Relaxed surfaces of Ti2Ni2Sn (P42/mnm)

Miller indices refer to the conventional cell with roughly a = 6.8 Å, c = 6.4 Å. A slab's termination, or an adsorbate's site, needn't be the most stable one. Unless it was free, the lattice is the bulk crystal's, which may come from another functional.

A (101) slab (24 Ni, 12 Sn and 24 Ti atoms), relaxed in r2SCAN:
60
Lattice="6.7666 0 0 0 9.3231 0 0 0 27.3114" pbc="T T F"
Ti 5.813 1.567 7.59
Sn 3.352 3.295 7.628
Ni 5.817 4.156 7.582
Ti 4.337 6.229 7.59
Sn 0.032 7.957 7.628
Ni 4.333 8.817 7.582
Ti 2.185 0.615 8.225
Ti 1.198 5.277 8.225
Ni 0.904 2.856 8.568
Ni 2.479 7.517 8.568
Ni 4.249 1.359 9.357
Ni 5.901 6.02 9.357
Ti 5.544 3.526 9.862
Ti 4.606 8.188 9.862
Sn 0.011 0.838 10.197
Sn 3.372 5.5 10.197
Ni 2.533 0.045 10.527
Ni 0.851 4.706 10.527
Ti 2.387 2.696 10.643
Ti 0.997 7.358 10.643
Ti 4.375 1.253 12.021
Ti 5.774 5.914 12.021
Ni 4.245 3.874 12.1
Ni 5.905 8.536 12.1
Sn 6.764 3.065 12.492
Sn 3.385 7.727 12.492
Ti 1.241 0.407 12.805
Ti 2.142 5.069 12.805
Ni 2.517 2.63 13.286
Ni 0.866 7.291 13.286
Ni 5.9 1.034 14.026
Ni 4.249 5.695 14.026
Ti 4.625 3.256 14.507
Ti 5.525 7.917 14.507
Sn 3.381 0.598 14.819
Sn 0.002 5.26 14.819
Ni 2.522 4.451 15.212
Ni 0.861 9.112 15.212
Ti 0.992 2.411 15.291
Ti 2.391 7.072 15.291
Ti 5.77 0.967 16.669
Ti 4.38 5.629 16.669
Ni 5.916 3.619 16.784
Ni 4.234 8.28 16.784
Sn 3.394 2.825 17.115
Sn 6.755 7.487 17.115
Ti 2.161 0.137 17.45
Ti 1.223 4.799 17.45
Ni 0.866 2.305 17.955
Ni 2.517 6.966 17.955
Ni 4.288 0.808 18.743
Ni 5.862 5.469 18.743
Ti 5.568 3.048 19.086
Ti 4.582 7.71 19.086
Sn 6.735 0.368 19.683
Ti 2.429 2.096 19.721
Ni 0.95 4.169 19.73
Sn 3.415 5.03 19.683
Ti 0.954 6.758 19.721
Ni 2.433 8.831 19.73

A (101) slab (24 Ni, 12 Sn and 24 Ti atoms), relaxed in r2SCAN:
60
Lattice="6.7666 0 0 0 9.3231 0 0 0 27.9397" pbc="T T F"
Ni 4.326 1.445 7.676
Ni 5.824 6.107 7.676
Sn 0.091 0.825 7.905
Sn 3.292 5.487 7.905
Ti 5.49 3.587 8.018
Ti 4.66 8.249 8.018
Ni 2.503 0.17 8.574
Ni 0.881 4.832 8.574
Ti 2.284 2.747 8.666
Ti 1.099 7.408 8.666
Ti 4.38 1.247 10.028
Ni 4.237 3.882 10.046
Ti 5.77 5.909 10.028
Ni 5.913 8.543 10.046
Sn 0.002 3.065 10.504
Sn 3.381 7.727 10.504
Ti 1.212 0.415 10.788
Ti 2.171 5.077 10.788
Ni 2.524 2.619 11.245
Ni 0.859 7.281 11.245
Ni 5.909 1.04 12.017
Ni 4.241 5.701 12.017
Ti 4.631 3.273 12.497
Ti 5.519 7.934 12.497
Sn 3.377 0.606 12.81
Sn 0.006 5.268 12.81
Ni 2.521 4.436 13.181
Ni 0.862 9.097 13.181
Ti 0.996 2.426 13.294
Ti 2.387 7.088 13.294
Ti 5.771 0.988 14.646
Ti 4.379 5.649 14.646
Ni 5.905 3.64 14.758
Ni 4.245 8.301 14.758
Sn 3.389 2.807 15.13
Sn 6.761 7.469 15.13
Ti 2.136 0.141 15.443
Ti 1.247 4.803 15.443
Ni 0.858 2.374 15.923
Ni 2.526 7.036 15.923
Ni 4.243 0.795 16.695
Ni 5.907 5.456 16.695
Ti 5.555 2.999 17.151
Ti 4.595 7.66 17.151
Sn 6.764 0.349 17.436
Sn 3.386 5.01 17.436
Ti 2.387 2.167 17.911
Ni 0.854 4.194 17.894
Ti 0.997 6.828 17.911
Ni 2.53 8.855 17.894
Ti 4.482 0.667 19.273
Ti 5.667 5.329 19.273
Ni 4.264 3.244 19.366
Ni 5.886 7.905 19.366
Ti 2.106 4.488 19.921
Ti 1.277 9.15 19.921
Sn 6.676 2.589 20.034
Sn 3.474 7.25 20.034
Ni 2.441 1.969 20.263
Ni 0.942 6.63 20.263

A (110) slab (24 Ni, 12 Sn and 24 Ti atoms), relaxed in r2SCAN with the first 20 atoms held:
60
Lattice="6.4135 0 0 0 9.5694 0 0 0 28.4141" pbc="T T F"
Sn 1.603 2.392 12.135
Sn 4.81 2.392 12.135
Sn 1.603 7.177 12.135
Sn 4.81 7.177 12.135
Ti 3.207 4.785 12.775
Ti 0 4.785 13.136
Ni 1.319 0 13.304
Ni 5.094 0 13.304
Ti 3.207 1.391 14.527
Ti 0 1.752 14.527
Ni 1.888 3.562 14.527
Ni 4.526 3.562 14.527
Ni 1.888 6.008 14.527
Ni 4.526 6.008 14.527
Ti 0 7.817 14.527
Ti 3.207 8.178 14.527
Ni 1.319 0 15.75
Ni 5.094 0 15.75
Ti 0 4.785 15.918
Ti 3.207 4.785 16.279
Sn 1.632 2.371 7.362
Sn 4.781 2.371 7.362
Sn 1.632 7.199 7.362
Sn 4.781 7.199 7.362
Ti 3.207 0 8.087
Ti 0 0 8.301
Ni 1.549 4.785 8.464
Ni 4.864 4.785 8.464
Ni 1.852 1.202 9.744
Ni 4.562 1.202 9.744
Ti 0 3.111 9.662
Ti 0 6.458 9.662
Ni 1.852 8.368 9.744
Ni 4.562 8.368 9.744
Ti 3.207 3.345 9.794
Ti 3.207 6.224 9.794
Ni 1.321 4.785 10.933
Ni 5.093 4.785 10.933
Ti 0 0 11.147
Ti 3.207 0 11.528
Sn 1.598 2.386 16.925
Sn 4.815 2.386 16.925
Sn 1.598 7.183 16.925
Sn 4.815 7.183 16.925
Ti 3.207 0 17.594
Ti 0 0 17.87
Ni 1.318 4.785 18.079
Ni 5.095 4.785 18.079
Ti 3.207 3.36 19.252
Ti 3.207 6.209 19.252
Ni 1.859 1.252 19.39
Ni 4.554 1.252 19.39
Ti 0 3.073 19.358
Ti 0 6.496 19.358
Ni 1.859 8.318 19.39
Ni 4.554 8.318 19.39
Ti 0 0 20.456
Ni 1.415 4.785 20.489
Ni 4.999 4.785 20.489
Ti 3.207 0 20.814

A (100) slab (16 Ni, 8 Sn and 16 Ti atoms), relaxed in r2SCAN:
40
Lattice="6.4135 0 0 0 6.7666 0 0 0 27.3281" pbc="T T F"
Ti 3.207 4.389 7.532
Ni 1.592 2.563 7.775
Ni 4.821 2.563 7.775
Ti 0 4.466 7.83
Sn 1.611 0.009 8.432
Sn 4.803 0.009 8.432
Ni 1.895 4.252 9.481
Ni 4.518 4.252 9.481
Ti 0 2.418 9.711
Ti 3.207 2.086 9.762
Ti 0 5.553 10.743
Ti 3.207 5.793 10.969
Ni 1.335 0.855 11.076
Ni 5.079 0.855 11.076
Sn 1.618 3.388 11.99
Sn 4.796 3.388 11.99
Ni 1.323 5.912 12.834
Ni 5.09 5.912 12.834
Ti 3.207 1 12.936
Ti 0 1.236 13.195
Ti 3.207 4.619 14.133
Ti 0 4.383 14.392
Ni 1.883 2.529 14.494
Ni 4.53 2.529 14.494
Sn 1.589 0.005 15.338
Sn 4.825 0.005 15.338
Ni 1.872 4.238 16.252
Ni 4.542 4.238 16.252
Ti 0 2.41 16.359
Ti 3.207 2.17 16.585
Ti 0 5.469 17.566
Ti 3.207 5.801 17.617
Ni 1.312 0.868 17.847
Ni 5.102 0.868 17.847
Sn 1.596 3.392 18.896
Sn 4.817 3.392 18.896
Ti 3.207 1.083 19.498
Ni 1.615 5.946 19.553
Ni 4.799 5.946 19.553
Ti 0 1.006 19.796

A (112) slab (32 Ni, 16 Sn and 32 Ti atoms), relaxed in r2SCAN:
80
Lattice="9.5694 0 0 0 11.5198 0 0 0 24.8831" pbc="T T F"
Ni 1.225 8.718 7.519
Ni 8.345 8.718 7.519
Ti 0 10.883 7.744
Ni 4.785 7.437 7.881
Ti 4.785 4.907 7.969
Sn 2.323 6.386 8.057
Sn 7.247 6.386 8.057
Sn 2.501 0.744 8.216
Sn 7.068 0.744 8.216
Ni 0 1.875 8.155
Ti 1.794 3.593 8.543
Ti 7.776 3.593 8.543
Ti 3.288 9.316 8.613
Ti 6.281 9.316 8.613
Ni 0 5.366 8.888
Ni 4.785 11.313 9.225
Ti 4.785 2.327 9.281
Ti 0 7.857 9.379
Ni 1.215 10.172 9.638
Ni 8.354 10.172 9.638
Ni 3.565 4.616 9.995
Ni 6.004 4.616 9.995
Ni 0 3.356 10.212
Ti 4.785 6.855 10.167
Ti 0 0.84 10.371
Ni 4.785 9.377 10.713
Sn 2.398 2.472 11.129
Sn 7.171 2.472 11.129
Ti 1.423 5.367 11.071
Ti 8.146 5.367 11.071
Sn 2.368 8.219 11.14
Sn 7.202 8.219 11.14
Ti 3.058 11.152 11.09
Ti 6.512 11.152 11.09
Ni 4.785 1.365 11.51
Ti 0 9.939 11.897
Ni 0 7.38 11.976
Ti 4.785 3.891 12.088
Ni 3.56 6.084 12.208
Ni 6.009 6.084 12.208
Ni 1.224 0.653 12.675
Ni 8.345 0.653 12.675
Ti 0 2.847 12.796
Ni 4.785 10.877 12.907
Ti 4.785 8.318 12.987
Ni 0 5.372 13.373
Sn 2.417 10.038 13.743
Sn 7.152 10.038 13.743
Ti 3.362 1.371 13.812
Ti 6.208 1.371 13.812
Sn 2.387 4.265 13.754
Sn 7.183 4.265 13.754
Ti 1.727 7.105 13.793
Ti 7.842 7.105 13.793
Ni 0 8.88 14.17
Ti 4.785 5.897 14.512
Ni 4.785 3.381 14.671
Ti 0 11.402 14.716
Ni 1.219 2.122 14.889
Ni 8.35 2.122 14.889
Ni 3.569 8.085 15.245
Ni 6 8.085 15.245
Ti 4.785 10.4 15.504
Ti 0 4.41 15.602
Ni 0 6.945 15.658
Ni 4.785 1.372 15.995
Ti 2.991 3.145 16.34
Ti 6.579 3.145 16.34
Ti 1.497 8.941 16.27
Ti 8.073 8.941 16.27
Ni 4.785 4.863 16.728
Sn 2.284 5.993 16.667
Sn 7.286 5.993 16.667
Sn 2.462 0.352 16.827
Sn 7.108 0.352 16.827
Ti 0 1.83 16.914
Ni 0 10.821 17.002
Ti 4.785 7.375 17.139
Ni 3.56 9.54 17.364
Ni 6.009 9.54 17.364

A (212) slab (40 Ni, 20 Sn and 40 Ti atoms), relaxed in r2SCAN:
100
Lattice="9.3231 0 0 4.412 14.3113 0 0 0 25.7044" pbc="T T F"
Sn 5.749 13.11 7.347
Sn 8.276 9.295 8.126
Sn 6.007 2.097 8.217
Ni 8.74 6.719 8.221
Ni 12.334 10.133 8.216
Ti 8.351 14.184 8.19
Ti 8.738 0.828 8.409
Ti 6.31 6.977 8.394
Ti 3.199 3.017 8.496
Ni 9.88 3.004 8.512
Ni 10.783 13.79 8.513
Ni 7.697 11.8 8.563
Ni 4.195 8.157 8.717
Ti 10.88 8.153 8.667
Ti 5.611 10.432 8.713
Ni 1.834 0.966 8.868
Ni 5.296 4.61 8.858
Ti 10.189 11.302 8.926
Ti 7.837 4.497 8.954
Sn 10.768 5.314 9.239
Sn 12.888 12.427 9.394
Ni 7.94 2.353 10.151
Ni 8.993 13.07 10.189
Ti 4.007 6.289 10.256
Ti 6.365 13.183 10.348
Ni 9.848 9.4 10.543
Ti 3.177 9.602 10.53
Ni 6.44 5.841 10.632
Ti 8.663 7.194 10.578
Ni 9.278 0.374 10.684
Sn 3.808 1.286 10.7
Ti 1.131 2.604 10.73
Ni 3.357 3.949 10.651
Ti 6.628 0.16 10.763
Sn 6.025 8.479 10.767
Ti 5.777 3.434 11.023
Ti 7.855 10.844 10.967
Ni 11.132 7.389 11.064
Ni 5.2 10.97 11.093
Sn 8.486 4.516 11.782
Sn 10.679 11.658 11.768
Ni 4.605 5.172 12.403
Ni 8.056 8.777 12.415
Ti 4.001 12.725 12.39
Ti 1.989 5.303 12.514
Ni 5.438 1.5 12.749
Ti 8.088 1.656 12.665
Sn 1.593 0.562 12.832
Ni 6.438 12.216 12.779
Ti 8.659 13.595 12.752
Sn 3.817 7.693 12.873
Ni 3.384 10.351 12.926
Ti 6.645 6.599 13.039
Ni 9.295 6.755 12.955
Ti 10.487 8.972 12.952
Ti 3.421 2.952 13.191
Ni 10.129 3.083 13.301
Ti 5.821 9.841 13.314
Ni 11.09 13.79 13.289
Sn 6.247 3.739 13.922
Sn 8.467 10.908 13.936
Ni 3.601 0.867 14.641
Ni 4.623 11.597 14.611
Ti 8.956 4.822 14.682
Ti 11.29 11.722 14.738
Ti 8.105 8.095 14.941
Sn 13.12 14.087 14.937
Ti 4.279 5.651 14.974
Sn 10.925 6.969 15.005
Ni 5.456 7.881 15.021
Ti 6.07 1.061 15.126
Ni 8.293 2.415 15.072
Ni 2.053 4.306 15.053
Ti 6.645 12.964 15.175
Ni 9.297 13.166 15.162
Ti 1.403 1.966 15.448
Ti 3.457 9.383 15.356
Ni 10.152 9.497 15.515
Ni 6.793 5.902 15.553
Sn 6.258 10.139 16.311
Sn 3.965 2.941 16.465
Ni 9.437 3.645 16.847
Ti 6.896 3.758 16.75
Ni 3.576 7.29 16.836
Ti 8.956 11.265 16.778
Ni 1.215 0.098 16.988
Ti 3.854 0.102 17.037
Ti 4.211 12.134 16.992
Ni 11.448 10.767 17.142
Ti 2.211 5.238 17.209
Ni 4.853 5.251 17.192
Ni 8.363 8.776 17.191
Ti 8.423 1.278 17.311
Ti 5.996 7.427 17.295
Ni 5.993 1.536 17.484
Sn 8.727 6.158 17.487
Ti 10.794 8.383 17.515
Ni 6.811 12.433 17.488
Sn 10.869 13.271 17.579
Sn 4.073 9.457 18.357
